Relaxed structures from a DFT study of the Lomer edge dislocation in AlAs (F-43m)

They can include metastable forms and reference structures, such as a clean host or a free molecule. Learned potentials proposed many of the starting structures, and made any amorphous part.

A clean dipole's atoms and cell (140 Al and 140 As atoms), relaxed in r2SCAN:
280
Lattice="19.9161 -20.1685 -2.0096 19.9166 20.1685 2.0066 0 0 8.0323" pbc="T T T"
Al 19.945 -18.033 -0.001
As 22.039 -16.593 -0.002
As 18.064 -16.537 -0.001
Al 20.468 -12.271 -0.002
Al 24.455 -12.308 -0.002
Al 16.569 -12.148 -0.001
Al 12.642 -11.971 -0.001
As 26.535 -10.903 -0.002
As 18.566 -10.765 -0.001
As 22.483 -10.828 -0.002
As 10.62 -10.668 -0.001
As 14.662 -10.678 -0.001
Al 8.628 -6.666 0
Al 12.613 -6.666 -0.001
Al 16.535 -6.572 -0.001
Al 20.403 -6.482 -0.001
Al 24.409 -6.478 -0.002
Al 28.491 -6.392 -0.002
Al 32.583 -6.393 -0.002
As 10.62 -5.356 -0.001
As 6.7 -5.232 -0.001
As 14.54 -5.232 -0.001
As 18.397 -5.037 -0.001
As 22.36 -5.029 -0.002
As 26.391 -4.981 -0.002
As 34.683 -4.981 -0.002
As 30.537 -4.86 -0.001
Al 9.347 -1.237 -0.001
Al 11.893 -1.238 0
Al 5.542 -0.825 0
Al 15.699 -0.825 -0.001
Al 1.53 -0.748 0
Al 19.711 -0.748 -0.001
Al 23.753 -0.704 -0.001
Al 37.321 -0.704 -0.003
Al 27.841 -0.63 -0.003
Al 33.234 -0.63 -0.002
As 19.536 -19.433 2.007
Al 22.271 -15.171 2.006
Al 18.305 -15.119 2.007
As 24.359 -13.76 2.006
As 20.343 -13.695 2.007
As 16.497 -13.527 2.007
Al 18.568 -9.371 2.007
Al 22.488 -9.382 2.006
Al 26.526 -9.413 2.006
Al 10.62 -9.322 2.008
Al 14.648 -9.33 2.007
As 8.601 -8.014 2.008
As 12.639 -8.014 2.007
As 16.616 -7.941 2.007
As 20.513 -7.905 2.007
As 24.5 -7.939 2.006
As 28.532 -7.887 2.006
Al 10.62 -4.006 2.007
Al 6.821 -3.868 2.008
Al 14.42 -3.868 2.007
Al 18.184 -3.627 2.007
Al 22.157 -3.598 2.007
Al 26.249 -3.527 2.006
Al 34.825 -3.527 2.006
Al 30.536 -3.372 2.006
As 8.763 -2.518 2.007
As 12.478 -2.519 2.007
As 5.092 -2.207 2.008
As 16.149 -2.206 2.007
As 20.085 -2.149 2.007
As 24.101 -2.122 2.007
As 36.973 -2.122 2.005
As 28.263 -2.032 2.006
As 32.811 -2.032 2.006
Al 8.185 1.911 2.008
Al 13.056 1.912 2.007
Al 4.051 2.091 2.008
Al 17.191 2.091 2.007
Al 21.212 2.135 2.007
Al 25.158 2.202 2.006
Al 35.917 2.202 2.005
Al 28.816 2.693 2.007
Al 32.258 2.693 2.006
As 10.62 3.095 2.009
As 6.236 3.467 2.008
As 15.005 3.467 2.007
As 19.118 3.576 2.007
As 23.093 3.631 2.007
As 26.784 3.946 2.006
As 34.29 3.946 2.006
As 30.537 4.305 2.006
Al 8.61 7.715 2.007
Al 12.631 7.715 2.007
Al 16.703 7.86 2.007
Al 20.69 7.897 2.007
Al 24.588 8.02 2.006
Al 28.515 8.198 2.006
As 10.621 9.245 2.007
As 14.623 9.265 2.007
As 18.675 9.34 2.007
As 22.592 9.403 2.007
As 26.495 9.49 2.006
Al 24.623 13.597 2.006
Al 16.749 13.69 2.007
Al 20.754 13.686 2.007
As 18.798 15.14 2.007
As 22.76 15.131 2.007
Al 19.945 -18.033 4.015
As 22.04 -16.593 4.015
As 18.065 -16.537 4.015
Al 20.468 -12.271 4.015
Al 24.455 -12.308 4.014
Al 16.57 -12.148 4.015
Al 12.643 -11.971 4.015
As 26.535 -10.904 4.014
As 18.566 -10.765 4.015
As 22.483 -10.828 4.014
As 10.62 -10.668 4.015
As 14.662 -10.678 4.015
Al 8.628 -6.666 4.015
Al 12.613 -6.666 4.015
Al 16.535 -6.572 4.015
Al 20.403 -6.482 4.015
Al 24.409 -6.478 4.014
Al 28.491 -6.393 4.014
Al 32.583 -6.393 4.014
As 10.62 -5.355 4.015
As 6.7 -5.232 4.016
As 14.541 -5.232 4.016
As 18.397 -5.037 4.015
As 22.36 -5.029 4.015
As 26.391 -4.981 4.014
As 34.683 -4.981 4.014
As 30.537 -4.861 4.013
Al 9.347 -1.239 4.015
Al 11.894 -1.238 4.015
Al 5.542 -0.824 4.016
Al 15.699 -0.824 4.015
Al 1.529 -0.748 4.016
Al 19.711 -0.748 4.015
Al 23.753 -0.704 4.014
Al 37.321 -0.704 4.013
Al 27.84 -0.631 4.015
Al 33.234 -0.63 4.014
As 7.707 0.555 4.016
As 13.534 0.556 4.016
As 3.655 0.692 4.016
As 17.585 0.692 4.015
As 21.621 0.735 4.015
As 25.666 0.809 4.015
As 35.409 0.809 4.013
As 29.295 1.336 4.014
As 31.778 1.336 4.014
Al 10.621 4.633 4.014
Al 6.408 4.905 4.016
Al 14.833 4.904 4.016
Al 18.886 4.997 4.015
Al 22.853 5.049 4.015
Al 26.682 5.32 4.014
Al 34.392 5.321 4.014
Al 30.537 5.606 4.014
As 8.59 6.208 4.016
As 12.651 6.208 4.015
As 16.798 6.408 4.015
As 20.814 6.473 4.015
As 24.661 6.641 4.015
As 28.517 6.861 4.014
As 32.558 6.862 4.014
Al 10.621 10.748 4.016
Al 14.632 10.755 4.015
Al 18.669 10.786 4.015
Al 22.59 10.797 4.014
Al 26.509 10.838 4.014
As 16.658 12.229 4.015
As 24.541 12.228 4.014
As 12.626 12.282 4.016
As 20.644 12.263 4.015
Al 22.973 16.541 4.015
Al 19.001 16.57 4.015
As 21.072 18.019 4.015
As 19.536 -19.433 6.023
Al 22.271 -15.171 6.023
Al 18.304 -15.12 6.023
As 24.359 -13.76 6.022
As 20.343 -13.695 6.023
As 16.497 -13.527 6.023
Al 18.568 -9.371 6.023
Al 22.488 -9.382 6.022
Al 26.526 -9.413 6.022
Al 10.62 -9.322 6.023
Al 14.649 -9.33 6.023
As 8.601 -8.014 6.024
As 12.64 -8.014 6.023
As 16.617 -7.941 6.023
As 20.513 -7.905 6.023
As 24.499 -7.939 6.022
As 28.532 -7.887 6.022
Al 10.62 -4.006 6.024
Al 6.821 -3.868 6.023
Al 14.419 -3.868 6.024
Al 18.184 -3.628 6.023
Al 22.156 -3.598 6.022
Al 26.248 -3.527 6.023
Al 34.826 -3.527 6.022
Al 30.538 -3.374 6.022
As 8.763 -2.518 6.024
As 12.478 -2.518 6.024
As 5.091 -2.207 6.024
As 16.149 -2.207 6.023
As 20.085 -2.149 6.023
As 24.1 -2.122 6.023
As 36.973 -2.122 6.022
As 28.264 -2.033 6.023
As 32.811 -2.033 6.022
Al 8.186 1.913 6.024
Al 13.055 1.912 6.024
Al 4.05 2.09 6.024
Al 17.191 2.091 6.023
Al 21.212 2.135 6.023
Al 25.157 2.202 6.023
Al 35.917 2.202 6.022
Al 28.816 2.693 6.022
Al 32.258 2.693 6.021
As 10.62 3.097 6.023
As 6.236 3.466 6.024
As 15.005 3.466 6.024
As 19.118 3.575 6.023
As 23.093 3.631 6.023
As 26.784 3.945 6.023
As 34.289 3.946 6.022
As 30.537 4.305 6.022
Al 8.611 7.715 6.024
Al 12.631 7.714 6.024
Al 16.702 7.86 6.023
Al 20.69 7.897 6.023
Al 24.588 8.02 6.023
Al 28.515 8.197 6.022
As 10.621 9.245 6.024
As 14.622 9.264 6.023
As 18.675 9.34 6.023
As 22.591 9.404 6.023
As 26.495 9.49 6.023
Al 24.622 13.596 6.023
Al 16.749 13.69 6.023
Al 20.754 13.686 6.023
As 18.798 15.139 6.023
As 22.76 15.131 6.023
As 7.707 0.557 8.031
As 13.533 0.556 8.031
As 3.656 0.693 8.033
As 17.585 0.692 8.031
As 21.621 0.735 8.031
As 25.666 0.808 8.031
As 35.409 0.809 8.029
As 29.295 1.338 8.03
As 31.779 1.337 8.03
Al 10.62 4.629 8.033
Al 6.408 4.905 8.032
Al 14.833 4.905 8.031
Al 18.887 4.997 8.031
Al 22.853 5.048 8.031
Al 26.683 5.322 8.03
Al 34.391 5.321 8.03
Al 30.537 5.604 8.03
As 8.591 6.207 8.032
As 12.65 6.207 8.032
As 16.798 6.408 8.032
As 20.815 6.473 8.031
As 24.66 6.641 8.031
As 28.517 6.862 8.031
As 32.556 6.862 8.03
Al 10.621 10.748 8.032
Al 14.632 10.755 8.031
Al 18.669 10.786 8.031
Al 22.59 10.797 8.031
Al 26.509 10.838 8.03
As 16.658 12.229 8.031
As 24.541 12.227 8.031
As 12.626 12.282 8.031
As 20.645 12.263 8.031
Al 22.973 16.541 8.031
Al 19.001 16.57 8.031
As 21.072 18.019 8.031

A clean dipole's atoms and cell (140 Al and 140 As atoms), relaxed in r2SCAN:
280
Lattice="20.4376 -20.0911 -1.8698 19.5556 20.0911 2.0284 0 0 8.0323" pbc="T T T"
Al 13.209 -8.192 0.035
Al 9.199 -8.131 0.003
As 11.217 -6.822 -0.003
As 15.165 -6.789 0.021
As 7.295 -6.639 -0.041
Al 12.898 -2.973 0.033
Al 9.506 -2.732 -0.039
As 4.018 -0.7 0.028
As 18.8 -17.93 0.14
Al 17.153 -13.709 0.114
Al 21.168 -13.647 0.145
As 15.175 -12.31 0.08
As 19.162 -12.274 0.122
Al 17.169 -8.154 0.069
Al 21.097 -7.921 0.129
As 19.011 -6.583 0.124
As 22.995 -6.374 0.12
Al 5.877 -2.223 0.052
Al 20.177 -2.194 0.096
Al 24.267 -1.956 0.088
As 8.029 -0.816 0.077
As 17.893 -0.69 0.097
As 21.946 -0.605 0.082
Al 20.733 -19.375 0.153
Al 25.171 -13.606 0.171
As 23.179 -12.155 0.157
As 27.214 -12.155 0.184
Al 25.157 -7.655 0.176
Al 29.197 -7.612 0.218
As 27.15 -6.084 0.219
Al 16.475 -2.577 0.157
Al 33.871 -2.091 0.195
As 13.823 -0.707 0.167
As 35.996 -0.689 0.173
As 31.996 -0.586 0.16
As 31.269 -6.186 0.275
Al 29.628 -1.542 0.453
As 11.307 -1.05 0.539
Al 28.629 0.795 1.355
As 26.982 2.516 1.909
Al 11.217 -10.85 2.032
As 13.236 -9.53 2.041
Al 11.194 -5.532 2.027
Al 7.284 -5.335 2
As 13.183 -4.202 2.045
As 9.308 -4.057 1.961
Al 4.335 0.719 2.034
Al 25.145 0.986 1.964
As 10.808 1.992 2.044
As 6.496 2.103 2.038
As 2.382 2.167 2.025
As 23.146 2.421 2.027
Al 24.809 6.566 1.997
Al 28.778 6.589 2.038
As 22.816 7.97 2.03
As 26.778 7.957 2.032
Al 24.832 12.104 2.014
Al 20.931 12.208 2.049
Al 17.478 17.943 2.049
Al 21.483 17.933 2.049
As 19.569 19.396 2.044
Al 18.997 -16.522 2.147
As 17.045 -15.097 2.126
Al 15.208 -10.939 2.08
Al 19.204 -10.866 2.122
As 17.181 -9.513 2.091
As 21.145 -9.353 2.135
Al 15.156 -5.532 2.074
Al 18.869 -5.185 2.142
Al 22.85 -4.929 2.121
As 5.582 -3.635 2.054
As 20.652 -3.587 2.104
As 24.728 -3.378 2.113
Al 8.504 0.627 2.101
Al 17.43 0.692 2.127
Al 21.441 0.761 2.09
As 15.189 2.08 2.124
As 19.308 2.203 2.081
As 30.497 2.296 2.09
Al 8.776 6.407 2.055
Al 12.802 6.384 2.079
Al 32.71 6.416 2.094
Al 16.876 6.48 2.089
Al 20.849 6.544 2.052
As 10.785 7.902 2.078
As 14.804 7.881 2.085
As 30.794 7.9 2.059
As 18.841 7.957 2.065
Al 16.924 12.23 2.066
Al 12.83 12.361 2.104
As 22.957 13.629 2.052
As 14.959 13.692 2.071
As 18.982 13.654 2.052
Al 23.012 -16.502 2.166
As 21.045 -15.073 2.153
As 25.085 -15.07 2.18
Al 23.214 -10.692 2.163
Al 27.211 -10.643 2.19
As 25.196 -9.156 2.181
As 29.208 -9.131 2.221
Al 27.082 -4.551 2.233
As 16.79 -3.79 2.228
As 33.577 -3.499 2.21
Al 36.293 0.714 2.176
Al 32.359 0.8 2.154
As 34.406 2.197 2.156
Al 31.303 -4.683 2.296
Al 13.241 0.532 2.344
As 29.283 -3.09 2.416
As 11.233 -1.069 2.993
Al 9.449 -2.539 3.832
Al 12.882 -2.669 3.877
Al 26.895 3.847 3.938
Al 9.193 -8.15 4.028
As 11.218 -6.863 4.028
As 7.291 -6.656 4.03
As 3.953 -0.691 4.037
As 25.878 -0.201 3.967
Al 22.963 3.763 4.036
As 24.882 5.214 3.997
As 28.814 5.267 4.044
Al 26.754 9.302 4.037
Al 22.811 9.355 4.034
As 28.774 10.62 4.04
As 24.807 10.748 4.035
Al 17.151 -13.705 4.128
As 15.174 -12.303 4.091
As 19.159 -12.269 4.13
Al 13.21 -8.222 4.061
Al 17.174 -8.17 4.117
Al 21.106 -7.932 4.144
As 15.163 -6.826 4.1
As 19.02 -6.604 4.134
As 22.995 -6.375 4.138
Al 5.803 -2.21 4.068
Al 20.239 -2.176 4.105
Al 24.299 -1.942 4.104
As 7.858 -0.78 4.084
As 18.107 -0.692 4.097
As 22.014 -0.604 4.099
Al 10.796 3.411 4.075
Al 6.635 3.553 4.054
Al 15.021 3.56 4.11
Al 19.067 3.616 4.093
Al 30.631 3.683 4.097
As 8.754 4.919 4.081
As 12.851 4.886 4.097
As 16.982 5.031 4.1
As 32.653 5.046 4.104
As 20.937 5.154 4.058
Al 10.772 9.414 4.088
Al 14.801 9.366 4.091
Al 18.843 9.373 4.073
As 16.844 10.794 4.074
As 20.855 10.803 4.058
As 12.802 10.873 4.107
Al 23.096 15.039 4.06
Al 15.093 15.124 4.076
Al 19.142 15.074 4.059
As 17.208 16.528 4.059
As 21.201 16.521 4.055
Al 20.736 -19.376 4.169
As 18.803 -17.931 4.159
Al 21.165 -13.644 4.156
Al 25.165 -13.6 4.184
As 23.173 -12.15 4.172
As 27.198 -12.136 4.199
Al 25.159 -7.656 4.193
Al 29.197 -7.613 4.234
As 27.15 -6.083 4.235
Al 16.387 -2.303 4.211
Al 33.868 -2.091 4.211
As 14.343 -0.83 4.249
As 35.988 -0.687 4.189
As 31.994 -0.585 4.177
Al 34.571 3.583 4.159
As 31.269 -6.187 4.29
Al 29.63 -1.544 4.475
Al 28.624 0.785 5.373
As 13.048 -4.027 5.928
As 9.409 -3.896 5.89
As 26.985 2.512 5.934
Al 11.181 -5.512 6.008
Al 7.367 -5.234 5.999
Al 4.341 0.708 6.048
Al 25.147 0.984 5.973
As 10.862 1.784 6.045
As 2.39 2.163 6.046
As 23.151 2.421 6.044
Al 24.811 6.569 6.009
As 22.817 7.972 6.036
As 26.78 7.962 6.044
As 17.043 -15.093 6.14
Al 11.217 -10.859 6.055
Al 15.209 -10.948 6.103
Al 19.22 -10.883 6.142
As 13.236 -9.543 6.074
As 17.198 -9.544 6.116
Al 15.037 -5.422 6.058
Al 18.87 -5.2 6.137
Al 22.843 -4.926 6.139
As 16.79 -3.806 6.123
As 5.588 -3.626 6.07
As 20.64 -3.585 6.12
As 24.725 -3.379 6.127
Al 8.48 0.572 6.079
Al 13.328 0.577 6.092
Al 17.452 0.679 6.084
Al 21.446 0.762 6.095
As 6.51 2.094 6.068
As 15.249 2.108 6.13
As 19.318 2.203 6.111
As 30.494 2.294 6.107
Al 8.754 6.438 6.071
Al 12.811 6.402 6.093
Al 32.709 6.42 6.107
Al 16.874 6.477 6.107
Al 20.85 6.545 6.062
Al 28.78 6.593 6.05
As 10.783 7.908 6.094
As 14.811 7.891 6.101
As 30.796 7.908 6.069
As 18.839 7.954 6.082
Al 24.826 12.097 6.058
Al 16.924 12.23 6.082
Al 20.932 12.211 6.066
Al 12.83 12.36 6.12
As 22.959 13.633 6.069
As 14.959 13.693 6.087
As 18.983 13.655 6.069
Al 17.466 17.943 6.065
Al 21.45 17.935 6.063
As 19.544 19.399 6.06
Al 18.995 -16.519 6.163
Al 23.007 -16.495 6.181
As 21.04 -15.066 6.167
As 25.079 -15.063 6.191
Al 23.217 -10.693 6.183
Al 27.212 -10.644 6.214
As 21.148 -9.353 6.157
As 25.198 -9.156 6.201
As 29.208 -9.131 6.239
As 33.577 -3.5 6.226
Al 36.295 0.713 6.193
Al 32.359 0.801 6.17
As 34.407 2.197 6.173
Al 31.304 -4.686 6.313
Al 27.08 -4.553 6.252
As 29.283 -3.095 6.433
As 25.833 -0.207 7.985
Al 10.801 3.409 8.048
Al 26.895 3.857 7.952
As 24.881 5.221 8.012
Al 6.63 3.565 8.067
Al 15.009 3.551 8.143
Al 19.069 3.63 8.109
Al 30.63 3.685 8.11
Al 22.965 3.765 8.051
As 8.755 4.919 8.055
As 12.85 4.887 8.09
As 16.974 5.026 8.12
As 32.652 5.049 8.118
As 20.943 5.163 8.074
As 28.817 5.272 8.058
Al 22.797 9.338 8.052
Al 26.753 9.294 8.057
Al 10.772 9.414 8.105
Al 14.8 9.365 8.111
Al 18.842 9.374 8.088
As 28.774 10.608 8.066
As 24.792 10.721 8.055
As 16.843 10.794 8.092
As 20.852 10.801 8.072
As 12.801 10.873 8.124
Al 23.104 15.037 8.081
Al 15.094 15.124 8.093
Al 19.146 15.075 8.077
As 17.21 16.528 8.076
As 21.209 16.521 8.073
Al 34.57 3.585 8.174

A clean dipole's atoms and cell (140 Al and 140 As atoms), relaxed in r2SCAN:
280
Lattice="20.5604 -20.191 -2.0168 19.3626 20.191 2.0606 0 0 8.0323" pbc="T T T"
Al 29.59 -2.339 -0.074
Al 20.313 -19.493 0.007
As 22.395 -18.056 0.007
Al 16.79 -13.768 0.025
Al 20.775 -13.752 0.013
Al 24.778 -13.733 0.003
As 18.803 -12.333 0.022
As 22.798 -12.277 0.007
As 26.823 -12.271 -0.001
Al 12.917 -8.095 0.047
Al 16.838 -8.111 0.035
Al 8.918 -8.042 0.045
Al 20.787 -7.987 0.016
Al 28.892 -7.87 -0.011
Al 24.798 -7.835 -0.008
As 10.92 -6.761 0.047
As 14.872 -6.71 0.041
As 7.006 -6.562 0.04
As 18.755 -6.616 0.029
As 31.009 -6.508 -0.013
As 22.722 -6.443 0.007
As 26.832 -6.333 -0.017
Al 9.653 -2.486 0.028
Al 16.307 -2.544 0.04
Al 5.592 -2.201 0.029
Al 20.09 -2.212 0.034
Al 24.201 -1.94 -0.027
As 14.244 -1.289 0.035
As 7.741 -0.862 0.008
As 17.961 -0.795 0.042
As 3.625 -0.736 0.019
As 31.387 -0.655 0.044
As 21.923 -0.64 0.019
As 14.882 -12.286 0.057
Al 12.265 -2.735 0.085
Al 33.381 -2.162 0.05
Al 37.419 -2.173 0.057
As 35.448 -0.724 0.055
As 11.923 1.223 0.888
As 29.035 -3.578 1.943
Al 25.251 1.102 1.902
Al 18.594 -16.636 2.015
Al 22.609 -16.628 2.014
As 16.649 -15.196 2.023
As 20.642 -15.188 2.017
As 24.685 -15.188 2.007
Al 18.856 -10.913 2.032
Al 22.842 -10.825 2.014
Al 26.839 -10.792 1.998
As 16.889 -9.497 2.047
As 20.832 -9.424 2.022
As 28.896 -9.354 1.999
As 24.838 -9.304 2.004
Al 7.091 -5.175 2.046
Al 18.618 -5.224 2.049
Al 31.089 -5.051 1.985
Al 22.591 -4.974 2.006
Al 26.74 -4.839 1.983
As 9.051 -3.83 2.031
As 5.261 -3.599 2.038
As 20.444 -3.632 2.039
As 33.171 -3.605 2.044
As 24.54 -3.42 1.987
Al 13.783 0.05 1.994
Al 7.826 0.536 2.02
Al 3.806 0.69 2.024
Al 21.435 0.759 2.033
As 9.878 2.045 1.95
As 5.914 2.093 2.015
As 19.291 2.189 2.048
As 23.153 2.472 2.032
Al 12.417 6.267 2.011
Al 8.26 6.417 2.01
Al 16.515 6.395 2.047
As 10.365 7.792 2.017
As 14.421 7.777 2.038
Al 12.455 12.194 2.02
As 14.475 13.682 2.045
Al 14.904 -10.895 2.058
Al 10.956 -10.73 2.058
As 12.976 -9.445 2.054
Al 10.862 -5.412 2.056
Al 14.746 -5.368 2.059
As 12.781 -4.023 2.092
As 16.599 -3.847 2.077
Al 17.48 0.597 2.054
Al 35.6 0.708 2.067
Al 31.462 0.765 2.094
As 15.283 1.967 2.066
As 37.697 2.129 2.07
As 33.602 2.161 2.072
As 27.065 2.736 2.134
Al 20.459 6.612 2.069
Al 32.223 6.572 2.145
Al 24.344 6.796 2.098
Al 28.343 6.841 2.12
As 18.416 7.968 2.064
As 22.341 8.141 2.087
As 30.36 8.109 2.116
As 26.317 8.155 2.109
Al 16.468 12.231 2.05
Al 20.456 12.315 2.074
Al 24.365 12.294 2.093
As 18.469 13.724 2.065
As 22.446 13.77 2.084
Al 20.899 18.033 2.079
As 18.927 19.466 2.076
As 29.626 2.541 2.177
Al 29.366 -2.109 3.906
Al 20.358 -19.497 4.023
As 18.413 -18.053 4.028
As 22.416 -18.052 4.025
Al 16.777 -13.778 4.039
Al 20.768 -13.756 4.027
Al 24.776 -13.737 4.015
As 18.793 -12.34 4.036
As 22.794 -12.28 4.021
As 26.821 -12.272 3.994
Al 20.808 -7.989 4.03
Al 28.889 -7.867 4.007
Al 24.804 -7.829 4.011
As 18.777 -6.632 4.048
As 30.991 -6.482 4.009
As 22.736 -6.43 4.02
As 26.841 -6.324 3.997
Al 5.591 -2.197 4.046
Al 19.964 -2.229 4.045
Al 23.957 -2.059 4.016
Al 33.4 -2.143 4.042
As 3.626 -0.734 4.034
As 25.263 -0.054 4.048
Al 10.321 3.433 3.989
Al 6.107 3.526 4.024
Al 22.672 3.827 4.04
As 12.514 4.721 4.012
As 8.245 4.91 4.001
Al 10.357 9.292 4.019
Al 14.418 9.255 4.044
As 12.403 10.739 4.034
As 14.87 -12.294 4.059
Al 12.917 -8.099 4.064
Al 16.848 -8.114 4.059
Al 8.918 -8.044 4.066
As 10.919 -6.764 4.064
As 14.879 -6.722 4.068
As 7.013 -6.553 4.062
Al 12.16 -2.703 4.066
Al 9.577 -2.522 4.051
Al 16.125 -2.464 4.055
Al 37.436 -2.174 4.061
As 14.015 -1.152 4.078
As 7.732 -0.844 4.056
As 17.848 -0.793 4.072
As 21.767 -0.654 4.054
As 31.438 -0.677 4.075
As 35.474 -0.727 4.068
Al 14.783 3.36 4.061
Al 18.816 3.582 4.055
Al 33.972 3.586 4.083
Al 26.511 4.146 4.083
As 16.674 4.949 4.061
As 32.135 5.141 4.137
As 20.624 5.194 4.058
As 24.465 5.409 4.072
Al 18.416 9.396 4.074
Al 22.354 9.506 4.103
Al 26.285 9.515 4.108
As 16.39 10.79 4.063
As 28.302 10.799 4.115
As 20.366 10.905 4.089
As 24.318 10.92 4.103
Al 14.602 15.124 4.057
Al 18.621 15.152 4.075
Al 22.599 15.182 4.093
As 16.65 16.586 4.073
As 20.649 16.617 4.085
Al 30.081 3.854 4.241
As 28.4 5.552 4.16
Al 27.567 -0.519 4.484
As 29.017 -3.557 5.944
Al 18.597 -16.634 6.041
Al 22.603 -16.626 6.034
As 20.64 -15.185 6.038
As 24.67 -15.182 6.029
Al 18.858 -10.915 6.044
Al 22.845 -10.827 6.029
Al 26.851 -10.809 6.013
As 20.834 -9.424 6.039
As 28.9 -9.362 6.013
As 24.847 -9.313 6.016
Al 18.624 -5.22 6.045
Al 22.584 -4.984 6.038
Al 31.081 -5.039 6.024
Al 26.744 -4.847 6.008
As 16.606 -3.843 6.033
As 24.537 -3.445 6.022
Al 7.841 0.616 6.05
Al 3.81 0.687 6.042
As 5.89 2.101 6.037
As 9.916 2.07 6.03
Al 12.422 6.261 6.029
Al 8.262 6.42 5.994
As 10.369 7.791 6.015
As 14.431 7.769 6.042
Al 12.445 12.208 6.042
As 16.655 -15.194 6.052
Al 14.896 -10.908 6.071
Al 10.96 -10.734 6.08
As 16.884 -9.51 6.063
As 12.976 -9.447 6.074
Al 10.876 -5.411 6.071
Al 14.738 -5.349 6.067
Al 7.097 -5.167 6.072
As 12.775 -3.993 6.07
As 9.067 -3.828 6.072
As 5.26 -3.598 6.053
As 20.451 -3.626 6.05
As 33.157 -3.581 6.056
Al 13.587 0.066 6.148
Al 17.317 0.583 6.085
Al 21.209 0.727 6.07
Al 35.733 0.695 6.079
Al 31.763 0.783 6.072
Al 24.811 1.221 6.124
As 15.093 1.966 6.092
As 19.105 2.179 6.073
As 33.821 2.165 6.093
As 22.777 2.511 6.087
As 26.46 2.924 6.138
Al 16.531 6.391 6.075
Al 20.489 6.592 6.076
Al 32.208 6.562 6.134
Al 24.397 6.736 6.112
Al 28.326 6.892 6.141
As 18.44 7.955 6.076
As 22.386 8.1 6.098
As 30.364 8.121 6.13
As 26.303 8.181 6.123
Al 16.463 12.236 6.073
Al 20.45 12.325 6.093
Al 24.375 12.296 6.114
As 14.471 13.688 6.069
As 18.464 13.732 6.086
As 22.449 13.768 6.101
Al 20.905 18.033 6.09
As 18.937 19.467 6.091
Al 27.995 1.116 6.339
As 30.049 2.439 6.281
As 11.172 0.067 6.868
As 25.857 -0.137 7.924
Al 6.091 3.542 8.039
Al 10.193 3.533 8.026
As 12.447 4.776 8.038
As 8.169 5 8.012
Al 10.361 9.278 8.033
As 12.404 10.73 8.043
Al 14.682 3.358 8.105
Al 18.783 3.588 8.086
Al 33.977 3.591 8.111
Al 22.627 3.858 8.11
As 16.623 4.933 8.081
As 20.584 5.212 8.098
As 28.393 5.545 8.123
Al 14.416 9.244 8.054
Al 18.422 9.391 8.083
Al 22.355 9.5 8.099
Al 26.285 9.511 8.139
As 16.391 10.779 8.074
As 28.303 10.792 8.133
As 20.37 10.902 8.094
As 24.318 10.915 8.12
Al 14.591 15.138 8.079
Al 18.616 15.161 8.095
Al 22.596 15.184 8.108
As 16.642 16.599 8.09
As 20.647 16.622 8.1
Al 30.15 3.924 8.207
Al 26.492 4.144 8.197
As 32.186 5.197 8.166
As 24.447 5.417 8.154
